Relaxed structures: amorphous SiO2/HfO2 with an oxide layer of 75% Al and 25% U

Each slab has the added oxide between SiO2 below and HfO2 above. Learned potentials melted, quenched and relaxed it. DFT then relaxed only its middle, for up to 12 steps.

A slab (Al6Hf24O111Si24U2), relaxed in r2SCAN:
167
Lattice="10.5 0 0 0 10.5 0 0 0 29" pbc="T T F"
O 3.003 5.303 5.189
O 2.218 7.992 5.222
O 0.328 6.162 5.422
O 0.389 10.054 5.459
O 3.948 2.685 5.742
Si 1.937 6.441 5.727
O 3.007 0.001 5.751
O 8.006 0.011 5.88
O 9.13 8.247 5.948
Si 4.059 4.326 6.035
O 5.602 4.932 5.969
Si 1.809 9.397 5.984
O 8.254 5.712 6.186
Si 9.46 9.825 6.243
Si 9.542 6.713 6.3
Si 3.913 1.186 6.461
O 5.473 0.71 6.617
Si 6.841 5.403 6.966
Si 6.946 0.243 7.123
O 2.064 6.485 7.352
O 3.537 4.511 7.515
O 1.465 8.93 7.547
O 9.767 10.467 7.733
O 6.519 6.773 7.789
O 10.076 6.903 7.826
O 3.166 1.264 7.906
O 7.048 4.171 8.021
O 6.835 9.361 7.993
O 7.665 1.368 8.074
Si 1.074 7.456 8.187
Si 9.141 1.09 8.749
Si 6.793 7.977 8.848
O 10.055 2.446 8.985
Si 3.457 4.256 9.085
Si 3.03 0.536 9.347
O 2.11 3.383 9.259
O 4.917 3.71 9.539
O 8.259 7.933 9.537
Si 6.517 3.974 9.613
O 3.344 9.441 9.553
O 0.644 7.637 9.785
O 5.53 7.998 9.847
O 1.535 0.913 9.863
Si 0.94 2.462 9.862
O 3.21 5.585 9.962
O 9.261 0.383 10.149
O 4.117 1.26 10.303
O 6.819 5.366 10.444
Si 9.61 7.673 10.45
O 7.116 2.697 10.512
Si 4.289 8.641 10.645
O 9.15 6.318 11.225
O 0.777 2.83 11.425
Si 3.086 5.961 11.533
O 3.461 7.547 11.506
O 9.615 8.809 11.609
Si 7.563 6.204 11.655
Si 9.27 10.385 11.667
Si 4.303 0.759 11.837
O 4.814 9.71 11.753
Si 7.052 1.772 11.888
O 7.689 0.261 11.98
O 1.627 5.599 12.126
O 6.928 7.592 12.234
O 5.517 1.664 12.429
Al 1.287 1.533 12.502
O 4.126 5.141 12.512
O 10.368 0.554 12.618
O 2.888 0.837 12.569
O 7.958 2.481 13.02
O 7.537 5.266 12.955
Al 1.304 4.532 13.442
O 1.747 2.761 13.815
Al 6.407 8.096 13.819
Hf 8.316 3.976 14.088
O 10.262 4.507 14.322
Hf 4.485 4.952 14.442
O 5.556 6.711 14.526
O 2.385 5.411 14.701
O 5.556 9.395 14.698
O 4.016 3.122 15.092
O 3.251 8.095 15.078
Si 2.633 2.339 15.171
O 6.528 4.333 15.248
O 7.774 7.73 15.184
O 0.092 0.676 15.467
O 2.985 0.781 15.499
O 10.461 8.467 15.773
U 1.825 7.204 15.911
Hf 4.219 9.801 16.037
O 8.722 3.242 16.051
Si 8.882 8.385 16.225
O 1.565 2.799 16.344
Hf 6.444 6.462 16.344
Hf 0.032 4.022 16.513
O 4.51 5.555 16.505
O 0.472 6.016 16.536
Al 7.118 3.529 16.744
O 8.458 9.878 16.651
U 0.618 0.182 17.105
O 2.337 9.134 17.08
O 7.37 5.1 17.515
O 8.748 7.452 17.554
O 5.55 9.999 17.587
O 6.516 2.295 17.795
O 2.453 6.874 17.963
O 5.658 7.246 17.985
Hf 7.392 0.378 18.087
O 9.351 1.232 18.092
O 2.049 0.94 18.219
O 10.147 3.964 18.394
Hf 3.968 5.55 18.439
O 2.675 4.113 18.689
O 0.32 9.288 18.826
Al 7.058 5.261 19.246
O 5.442 4.476 19.265
Hf 2.158 8.271 19.395
O 7.533 9.309 19.381
Hf 2.494 2.416 19.543
Hf 9.259 7.991 19.466
Hf 5.527 8.54 19.515
Hf 9.31 2.639 19.565
O 3.791 9.407 19.597
Al 6.065 2.781 19.762
O 7.707 3.838 19.906
O 7.429 1.429 19.982
O 4.362 1.909 19.967
O 7.645 6.719 19.992
O 4.074 6.902 20.009
O 0.514 7.053 20.013
O 0.608 1.85 20.128
O 5.858 8.097 21.65
O 9.361 8.094 21.648
O 2.354 2.845 21.667
O 5.851 2.846 21.664
O 9.353 2.848 21.664
O 2.355 8.093 21.651
O 5.856 5.567 21.843
O 9.357 5.566 21.848
O 2.356 0.318 21.855
O 5.855 0.32 21.859
O 9.358 0.32 21.852
O 2.358 5.564 21.85
Hf 0.606 1.434 22.146
Hf 7.607 1.435 22.148
Hf 0.608 6.681 22.131
Hf 4.107 6.683 22.129
Hf 7.607 6.684 22.129
Hf 4.105 1.435 22.151
Hf 2.357 4.099 23.249
Hf 5.856 4.102 23.244
Hf 9.355 4.1 23.246
Hf 2.356 9.342 23.239
Hf 5.857 9.344 23.24
Hf 9.358 9.343 23.236
O 0.602 2.8 23.621
O 4.108 2.804 23.624
O 7.604 2.805 23.62
O 0.606 8.045 23.607
O 4.11 8.05 23.602
O 7.609 8.051 23.602
O 0.607 5.243 23.664
O 4.108 5.248 23.665
O 7.603 5.249 23.663
O 0.606 10.487 23.668
O 4.103 10.491 23.674
O 7.609 10.492 23.669

A slab (Al6Hf24O111Si24U2), relaxed in r2SCAN:
167
Lattice="10.5 0 0 0 10.5 0 0 0 29" pbc="T T F"
O 2.867 2.865 5.346
O 5.545 3.432 5.312
O 0.218 3.483 5.308
O 0.972 0.906 5.444
O 7.656 1.917 5.381
O 0.403 8.743 5.501
O 8.999 10.304 5.501
O 10.279 6.094 5.618
O 8.203 4.44 5.717
Si 1.363 2.436 5.835
Si 7.058 3.302 5.929
O 2.228 7.192 6.031
Si 0.024 10.211 6.022
Si 9.795 4.607 6.068
Si 7.805 0.562 6.246
Si 4.264 2.882 6.192
Si 0.621 7.326 6.241
O 6.435 10.212 6.242
O 4.045 9.175 6.491
O 4.459 1.349 6.721
Si 3.308 7.849 7.039
Si 5.028 10.358 7.024
O 4.31 6.599 7.329
O 4.238 3.925 7.449
O 1.403 2.57 7.456
O 6.815 3.069 7.5
O 10.083 4.404 7.68
O 0.079 10.281 7.66
O 8.265 0.832 7.791
O 0.199 7.421 7.826
O 2.075 5.135 7.861
Si 3.682 5.298 8.083
Si 1.043 3.939 8.256
O 2.537 8.238 8.428
O 5.268 10.115 8.603
Si 9.358 0.05 8.712
Si 6.499 3.347 9.027
Si 1.193 7.643 9.097
O 6.247 4.907 9.173
O 5.341 2.261 9.461
O 8.766 9.28 9.508
O 4.019 5.417 9.673
O 0.926 3.497 9.815
Si 5.441 0.67 9.86
O 9.57 1.153 9.889
O 7.77 3.051 9.998
O 1.578 6.326 10.003
O 0.481 8.525 10.269
Si 5.555 5.702 10.448
O 6.969 0.583 10.491
Si 8.181 1.654 10.629
O 5.394 7.307 10.727
O 9.723 5.948 10.791
Si 9.516 8.888 10.903
O 4.392 0.303 11.014
Si 1.328 3.151 11.32
O 7.124 5.621 11.262
Si 0.737 6.063 11.329
O 2.921 3.086 11.429
O 8.481 7.916 11.705
Si 8.454 6.254 11.784
O 4.954 4.846 11.969
O 9.898 10.014 12.007
O 0.714 1.891 12.114
O 8.601 1.793 12.196
O 0.835 4.534 12.158
Al 5.716 8.103 12.195
Si 4.056 3.521 12.477
O 1.143 7.03 12.521
Si 9.943 0.996 12.632
Al 4.804 0.472 12.692
O 5.938 9.652 12.919
O 4.837 2.223 12.992
O 4.079 7.637 13.143
O 8.995 5.794 13.248
O 6.338 6.88 13.441
Al 4.728 5.91 13.508
O 3.388 4.467 13.668
Al 10.331 4.855 13.743
O 3.667 10.289 14.076
O 10.003 0.76 14.245
Al 1.266 7.371 14.203
Si 3.928 8.671 14.428
O 9.854 3.423 14.513
O 10.37 8.222 14.671
O 1.125 5.658 14.785
Al 6.745 7.654 14.926
O 2.563 8.149 15.097
O 2.693 2.537 15.19
O 4.536 5.721 15.292
O 5.274 8.59 15.402
Hf 2.614 4.619 15.647
O 7.903 8.81 15.641
Hf 9.814 9.703 15.655
O 5.525 1.179 15.776
Hf 10.111 2.221 15.958
U 3.118 0.938 16.108
O 7.029 6.501 16.215
O 0.917 0.607 16.321
O 8.423 0.753 16.336
O 0.949 3.766 16.684
U 6.495 10.402 16.725
Hf 5.366 5.561 17.123
O 3.937 10.11 17.071
O 5.52 3.691 17.395
O 3.332 5.365 17.481
O 9.791 8.799 17.561
Hf 8.155 7.445 17.674
O 9.366 2.677 17.812
O 3.227 2.105 17.869
O 6.922 9.111 18.033
O 8.761 5.544 18.075
Hf 0.059 4.495 18.384
O 6.692 1.258 18.487
O 0.996 6.19 18.731
O 6.428 6.486 18.679
Hf 5.121 2.525 19.048
O 1.262 0.094 19.284
Hf 8.312 2.113 19.367
O 1.456 3.62 19.499
Hf 2.749 5.617 19.483
Hf 10.32 9.258 19.456
Hf 2.21 1.754 19.701
O 6.822 3.559 19.709
Hf 7.61 5.378 19.792
O 8.981 7.524 19.804
O 9.152 0.315 19.892
O 4.034 0.926 19.914
O 3.997 3.905 19.963
O 9.242 3.936 20.003
O 3.735 7.149 19.966
O 0.28 2.109 21.582
O 5.529 2.108 21.58
O 0.282 5.609 21.583
O 5.532 5.61 21.583
O 0.281 9.108 21.582
O 5.531 9.108 21.583
O 3.002 2.107 21.777
O 8.253 2.106 21.776
O 3.002 5.605 21.777
O 8.254 5.605 21.778
O 3.003 9.104 21.778
O 8.253 9.105 21.778
Hf 4.116 0.356 22.065
Hf 9.366 0.356 22.065
Hf 4.116 3.855 22.065
Hf 9.368 3.855 22.066
Hf 4.118 7.355 22.067
Hf 9.367 7.356 22.066
Hf 1.531 2.104 23.166
Hf 6.78 2.104 23.166
Hf 1.531 5.604 23.168
Hf 6.781 5.604 23.167
Hf 1.531 9.102 23.167
Hf 6.781 9.104 23.166
O 0.235 0.358 23.539
O 5.484 0.359 23.538
O 0.234 3.858 23.54
O 5.485 3.858 23.538
O 0.234 7.359 23.542
O 5.484 7.358 23.541
O 2.676 0.354 23.588
O 7.926 0.354 23.588
O 2.677 3.854 23.591
O 7.927 3.854 23.59
O 2.676 7.352 23.59
O 7.926 7.353 23.59

A slab (Al6Hf24O111Si24U2), relaxed in r2SCAN:
167
Lattice="10.5 0 0 0 10.5 0 0 0 29" pbc="T T F"
O 1.528 5.65 5.451
O 10.086 7.745 5.55
O 7.409 8.107 5.639
O 4.692 8.739 5.592
O 2.846 0.21 5.7
O 0.362 1.265 5.726
O 2.357 2.89 5.652
O 3.949 4.829 6.076
Si 0.961 7.053 6.132
O 2.122 8.178 6.071
O 8.904 10.155 6.12
Si 1.901 1.433 6.214
Si 2.369 4.428 6.206
Si 8.849 8.543 6.271
Si 3.306 9.261 6.298
O 8.444 2.309 6.352
O 6.804 4.389 6.364
Si 5.981 8.136 6.402
Si 9.491 1.085 6.572
Si 5.364 5.053 6.846
O 5.612 6.641 6.885
Si 8.04 3.655 7.175
O 9.398 4.539 7.427
O 0.579 6.617 7.65
O 1.598 4.3 7.661
O 6.166 9.104 7.71
O 1.927 1.31 7.847
O 8.875 8.168 7.846
O 3.611 9.394 7.898
O 9.86 1.13 8.159
Si 0.256 5.11 8.165
O 5.057 4.369 8.276
O 7.438 3.297 8.652
Si 4.966 9.235 8.789
Si 0.757 1.27 8.963
Si 6.053 3.746 9.418
Si 9.111 8.084 9.453
O 4.839 7.826 9.617
O 0.34 5.138 9.76
O 0.63 2.606 9.853
O 0.173 8.165 9.889
O 1.012 0.116 10.015
O 5.184 10.336 9.961
O 8.465 6.758 10.066
O 5.13 2.564 10.164
O 8.459 9.391 10.234
O 6.584 4.793 10.486
O 2.476 7.274 10.703
Si 0.255 3.871 10.805
Al 8.165 5.337 10.978
Si 4.04 7.464 10.979
O 9.19 3.936 11.211
Si 1.105 7.969 11.181
O 2.812 1.294 11.42
Si 4.245 2.091 11.441
Si 1.426 0.407 11.546
O 4.655 6.137 11.633
Si 5.238 9.956 11.551
Si 8.147 9.544 11.805
O 4.148 8.823 11.916
O 1.301 3.906 12.02
O 6.584 9.275 12.048
O 1.438 9.354 12.045
O 0.402 6.948 12.221
O 5.083 0.914 12.326
O 3.992 3.48 12.259
O 8.353 0.548 12.393
O 0.326 1.237 12.423
Si 4.864 4.884 12.629
O 8.911 8.513 12.763
O 8.551 5.881 12.875
O 6.314 4.392 12.993
Si 9.629 7.12 13.205
Si 9.437 1.37 13.257
O 8.806 2.813 13.733
Al 7.859 4.436 13.723
Hf 2.18 3.85 13.821
O 3.906 5.257 13.893
O 0.804 5.07 14.374
O 1.756 2.117 14.618
O 9.665 0.59 14.749
O 10.12 7.324 14.717
O 4.416 2.294 14.821
O 5.783 6.795 15.144
U 5.19 0.723 15.175
O 6.409 9.698 15.282
O 7.544 4.337 15.429
O 7.208 1.51 15.487
Al 4.25 5.992 15.531
O 3.359 10.005 15.515
Hf 1.234 6.512 15.61
Al 0.602 1.501 15.722
Al 8.38 2.852 15.71
Al 8.15 10.47 15.775
O 3.121 7.386 15.858
O 2.819 4.793 15.955
O 10.078 2.858 16.081
O 8.544 8.825 16.387
Hf 6.826 7.634 16.502
O 1.01 0.444 17.125
O 1.133 8.311 17.111
O 4.823 0.323 17.258
O 4.797 5.523 17.289
O 0.639 5.729 17.3
U 3.166 9.152 17.305
O 8.678 0.547 17.381
O 5.018 2.981 17.41
O 7.579 6.145 17.412
O 8.267 3.221 17.598
O 1.476 3.071 17.678
Hf 3.29 3.96 17.768
Hf 6.604 4.381 17.768
O 5.256 8.139 17.768
Hf 10.009 9.416 17.781
Hf 10.183 3.979 17.884
O 2.923 7.776 18.854
Hf 1.37 1.464 19.012
Hf 5.066 1.486 18.997
Hf 8.259 1.547 19.092
Hf 4.706 6.616 19.052
Hf 0.938 6.792 19.053
O 9.957 7.979 19.097
O 2.898 10.355 19.088
O 3.231 2.404 19.231
O 10.105 2.537 19.281
O 6.609 2.738 19.285
O 3.102 5.278 19.336
O 10.174 0.064 19.459
O 6.63 0.189 19.468
O 10.271 5.202 19.514
O 6.221 5.325 19.473
O 1.317 1.211 21.122
O 4.818 1.21 21.124
O 8.32 1.213 21.123
O 1.32 6.46 21.122
O 4.819 6.46 21.119
O 8.318 6.462 21.121
O 1.322 3.934 21.318
O 4.82 3.933 21.319
O 8.32 3.935 21.317
O 1.325 9.185 21.32
O 4.821 9.184 21.319
O 8.32 9.185 21.318
Hf 3.071 5.048 21.606
Hf 6.571 5.049 21.605
Hf 10.071 5.049 21.604
Hf 3.073 10.299 21.609
Hf 6.571 10.299 21.608
Hf 10.072 10.299 21.606
Hf 1.321 2.462 22.707
Hf 4.821 2.463 22.708
Hf 8.321 2.463 22.707
Hf 1.322 7.712 22.706
Hf 4.82 7.711 22.706
Hf 8.319 7.713 22.706
O 3.069 1.171 23.078
O 6.57 1.17 23.078
O 10.071 1.167 23.079
O 3.071 3.611 23.136
O 6.571 3.611 23.133
O 10.071 3.608 23.129
O 3.073 6.42 23.076
O 6.569 6.419 23.076
O 10.069 6.417 23.076
O 3.071 8.861 23.138
O 6.57 8.86 23.134
O 10.071 8.857 23.129

A slab (Al6Hf24O111Si24U2), relaxed in r2SCAN:
167
Lattice="10.5 0 0 0 10.5 0 0 0 29" pbc="T T F"
O 2.196 9.582 5.208
O 3.457 1.497 5.347
O 4.907 9.695 5.367
O 2.229 6.995 5.493
O 3.56 4.339 5.59
O 10.252 8.343 5.723
Si 3.481 10.419 5.778
Si 1.383 8.343 5.927
O 7.583 8.795 5.978
Si 3.714 2.834 6.277
Si 2.72 5.62 6.257
Si 6.082 9.27 6.443
O 10.402 2.577 6.488
O 9.355 0.16 6.563
O 1.267 4.969 6.578
Si 9.071 9.065 6.634
O 5.261 2.635 6.798
O 6.335 0.138 7.258
Si 9.438 1.567 7.344
Si 0.986 3.529 7.252
O 5.471 8.047 7.307
O 2.467 2.821 7.374
O 3.37 10.364 7.419
O 7.912 2.169 7.497
O 3.667 6.087 7.503
O 1.453 8.596 7.533
Si 6.341 1.71 7.614
O 9.073 8.654 8.223
Si 4.519 7.212 8.316
Si 2.511 9.425 8.437
O 0.241 3.894 8.625
O 10.253 1.353 8.738
O 9.43 6.233 8.963
O 3.45 8.221 9.027
O 6.004 2.01 9.202
O 5.457 6.566 9.449
Si 9.162 7.705 9.525
O 1.771 10.309 9.561
Si 10.403 5.081 9.656
Si 0.537 0.798 10
O 3.597 2.408 10.178
O 1.31 5.658 10.29
O 7.768 7.628 10.31
Si 5.151 2.192 10.549
O 5.643 8.995 10.536
Si 6.207 7.471 10.563
O 10.297 8.073 10.628
O 1.065 2.15 10.685
O 9.594 4.373 10.875
O 10.072 0.048 11.05
Si 2.467 2.52 11.335
O 5.256 0.878 11.46
O 5.498 3.353 11.662
Si 1.882 5.506 11.83
Si 10.383 9.155 11.854
Si 5.473 9.874 11.874
O 2.48 3.987 11.993
O 5.856 6.899 12.032
O 3.027 6.516 12.286
Si 9.608 4.77 12.446
O 2.698 1.47 12.55
O 1.263 9.268 12.634
O 8.345 5.669 12.723
O 4.179 9.269 12.689
O 0.528 5.504 12.767
O 6.772 9.799 12.81
O 9.184 8.801 12.909
Al 4.211 7.444 13.184
Si 5.7 3.321 13.281
O 9.568 3.338 13.338
Al 6.86 6.196 13.395
O 6.994 2.393 13.521
O 8.922 0.734 13.601
Al 2.607 9.606 13.646
Si 8.147 9.797 13.65
O 5.919 4.775 13.873
Si 8.509 2.238 13.954
Al 2.898 1.967 14.165
O 4.517 2.704 14.283
O 5.595 7.206 14.33
O 3.068 8.117 14.513
O 2.514 0.408 14.938
O 7.776 9.387 15.148
O 2.129 3.204 15.186
O 7.779 6.297 15.21
O 10.318 5.083 15.445
O 8.755 2.439 15.556
U 0.074 3.341 16.008
O 3.855 5.68 15.98
U 6.018 6.343 16.216
Hf 4.051 3.677 16.266
O 0.95 7.145 16.268
Hf 2.824 7.482 16.409
Hf 9.543 6.711 16.671
Al 2.315 0.571 16.814
O 0.6 1.55 16.81
O 5.942 4.15 16.766
O 5.075 7.868 16.771
Al 7.931 9.232 16.835
O 3.621 1.803 17.081
O 9.635 8.956 17.149
O 2.833 9.406 17.21
O 7.595 7.492 17.428
O 8.683 4.864 17.501
O 0.375 3.78 18.023
O 6.894 9.898 18.013
O 3.282 4.079 18.099
O 3.281 7.203 18.502
O 10.163 6.928 18.564
O 1.952 0.661 18.722
O 6.966 2.175 18.671
Hf 7.178 4.147 18.724
O 5.766 5.783 18.73
Hf 0.171 1.939 19.056
Hf 10.216 9.009 19.106
O 9.459 0.408 19.16
Hf 3.498 2.185 19.152
Hf 3.375 9.204 19.2
O 4.673 0.494 19.43
Hf 6.92 7.316 19.398
Hf 6.698 0.501 19.527
Hf 10.139 5.142 19.498
Hf 3.44 5.467 19.525
O 9.05 3.268 19.809
O 1.575 5.566 19.836
O 8.147 5.779 19.805
O 4.928 3.382 19.95
O 5.198 8.366 19.937
O 1.575 8.692 19.908
O 1.723 2.818 20.016
O 8.497 8.512 19.961
O 3.367 9.83 21.539
O 6.87 9.831 21.541
O 10.371 9.831 21.54
O 3.37 4.582 21.559
O 6.872 4.584 21.558
O 10.371 4.583 21.558
O 3.375 2.057 21.748
O 6.874 2.059 21.75
O 10.372 2.06 21.749
O 3.372 7.305 21.742
O 6.872 7.305 21.741
O 10.371 7.305 21.741
Hf 1.624 3.174 22.044
Hf 5.123 3.174 22.045
Hf 8.622 3.175 22.044
Hf 1.622 8.422 22.024
Hf 5.122 8.422 22.024
Hf 8.622 8.421 22.024
Hf 3.373 0.583 23.127
Hf 6.874 0.585 23.129
Hf 10.373 0.585 23.127
Hf 3.371 5.842 23.138
Hf 6.871 5.841 23.139
Hf 10.371 5.841 23.137
O 1.62 4.549 23.513
O 5.122 4.55 23.513
O 8.62 4.549 23.513
O 1.623 9.796 23.492
O 5.12 9.796 23.491
O 8.625 9.794 23.492
O 1.623 1.735 23.564
O 5.125 1.734 23.566
O 8.623 1.734 23.566
O 1.621 6.991 23.558
O 5.121 6.992 23.559
O 8.621 6.991 23.559

A slab (Al6Hf24O111Si24U2), relaxed in r2SCAN:
167
Lattice="10.5 0 0 0 10.5 0 0 0 29" pbc="T T F"
O 2.8 1.732 5.185
O 3.78 4.45 5.278
O 2.109 9.531 5.417
O 5.702 6.305 5.533
O 2.849 6.98 5.61
Si 4.111 5.93 5.929
Si 3.501 2.99 5.967
O 8.087 7.658 6.003
Si 2.239 0.499 6.115
O 0.204 7.961 6.315
Si 1.842 8.138 6.259
O 8.111 5.045 6.406
Si 7.133 6.383 6.405
O 0.777 1.049 6.542
O 4.866 2.257 6.457
O 9.102 10.183 6.521
O 8.94 2.442 6.83
Si 9.228 8.556 6.773
Si 9.775 1.052 7.13
O 2.535 3.349 7.232
O 3.264 0.193 7.397
Si 8.142 3.76 7.431
O 4.159 5.885 7.553
O 6.579 3.515 7.709
O 2.259 8.384 7.828
Si 5.511 2.351 7.931
O 6.653 6.576 7.947
O 4.837 8.443 7.961
Si 3.508 9.333 8.291
Si 5.133 6.892 8.396
O 8.918 8.432 8.363
O 6.283 1.079 8.577
O 9.939 0.973 8.749
Si 2.794 3.078 8.801
O 8.663 4.085 8.942
O 4.367 2.756 9
O 1.728 2.006 9.328
O 2.619 4.353 9.845
O 3.45 9.695 9.832
O 4.847 6.696 9.93
Si 8.571 8.547 9.941
Si 0.304 1.615 9.976
Si 6.797 0.732 10.087
O 7.796 9.96 10.124
Si 8.472 3.4 10.392
O 7.681 7.274 10.427
O 7.481 2.12 10.57
O 9.962 2.808 10.701
O 5.544 0.306 11.014
O 9.862 8.515 10.967
O 0.665 0.542 11.121
O 7.848 4.635 11.214
Si 4.21 9.943 11.237
Si 2.9 4.541 11.451
Si 4.648 6.906 11.508
Si 7.508 6.167 11.616
O 3.261 6.136 11.86
O 4.505 8.477 11.887
O 4.174 3.69 11.966
O 3.164 0.246 12.143
O 5.981 6.283 12.181
O 1.569 4.184 12.296
Si 1.584 0.359 12.443
Si 10.271 8.428 12.522
O 8.525 6.527 12.809
O 1.138 9.331 12.918
O 0.548 7.015 12.97
O 1.362 1.499 13.517
O 9.199 9.048 13.543
Al 4.652 3.243 13.578
O 5.211 1.627 13.729
Al 1.615 3.2 13.715
O 8.367 3.936 13.775
O 7.147 0 14.299
U 9.261 5.326 14.44
O 3.147 3.606 14.507
U 1.973 7.452 14.49
O 3.95 6.951 14.604
Si 5.649 0.498 14.757
O 5.599 4.165 14.792
Si 8.138 9.301 14.752
O 0.442 3.748 14.924
O 4.741 9.66 14.863
O 7.253 7.936 14.975
O 10.175 6.67 15.341
Hf 5.465 7.994 15.729
O 1.987 8.748 15.734
Hf 3.945 4.822 16.06
O 2.094 6.014 16.064
Hf 6.773 3.224 16.228
O 8.067 4.989 16.191
O 8.819 9.663 16.161
O 5.709 1.207 16.262
O 8.408 2.054 16.299
Al 0.83 3.234 16.533
O 5.353 6.268 16.784
O 4.938 3.553 17.219
O 2.4 3.71 17.183
O 0.505 1.762 17.409
Hf 9.078 0.643 17.467
O 5.702 9.077 17.452
O 10.469 4.316 17.68
Al 5.317 0.439 17.917
O 0.355 9.965 17.958
O 3.461 10.475 17.982
Hf 8.641 5.411 18.14
Hf 1.605 5.768 18.084
O 7.328 3.693 18.157
O 3.625 5.464 18.263
O 7.163 0.509 18.429
Al 1.773 0.569 18.374
O 10.191 6.785 18.423
Al 5.364 5.987 18.618
O 7.23 6.725 18.634
O 2.086 7.589 18.815
Hf 3.716 3.432 19.019
O 5.164 1.915 19.101
Hf 6.86 8.681 19.221
Hf 0.196 8.544 19.296
Hf 3.617 8.84 19.326
O 9.111 1.801 19.375
O 2.031 2.054 19.379
Hf 0.2 3.06 19.402
O 5.067 7.461 19.515
Hf 7.103 2.367 19.565
O 8.805 9.257 19.638
O 1.709 4.597 19.775
O 5.349 4.58 19.805
O 9.061 4.503 19.87
O 1.841 9.872 19.882
O 5.336 9.933 19.852
O 3.604 3.357 21.447
O 7.104 3.356 21.449
O 0.102 8.608 21.447
O 3.604 8.606 21.448
O 7.103 8.607 21.448
O 0.103 3.358 21.451
O 0.103 0.634 21.645
O 3.604 0.633 21.643
O 7.104 0.634 21.645
O 0.105 5.886 21.641
O 3.604 5.884 21.645
O 7.105 5.883 21.645
Hf 1.853 4.772 21.933
Hf 5.354 4.771 21.933
Hf 8.854 4.771 21.932
Hf 1.853 10.021 21.93
Hf 5.354 10.021 21.932
Hf 8.852 10.022 21.932
Hf 0.104 2.107 23.033
Hf 3.604 2.107 23.031
Hf 7.104 2.108 23.033
Hf 0.104 7.356 23.031
Hf 3.604 7.357 23.032
Hf 7.105 7.356 23.032
O 1.857 3.402 23.405
O 5.35 3.402 23.406
O 8.85 3.403 23.407
O 1.852 8.652 23.403
O 5.353 8.651 23.405
O 8.852 8.652 23.405
O 1.853 0.961 23.455
O 5.354 0.961 23.457
O 8.854 0.963 23.457
O 1.853 6.211 23.457
O 5.354 6.211 23.457
O 8.856 6.211 23.457
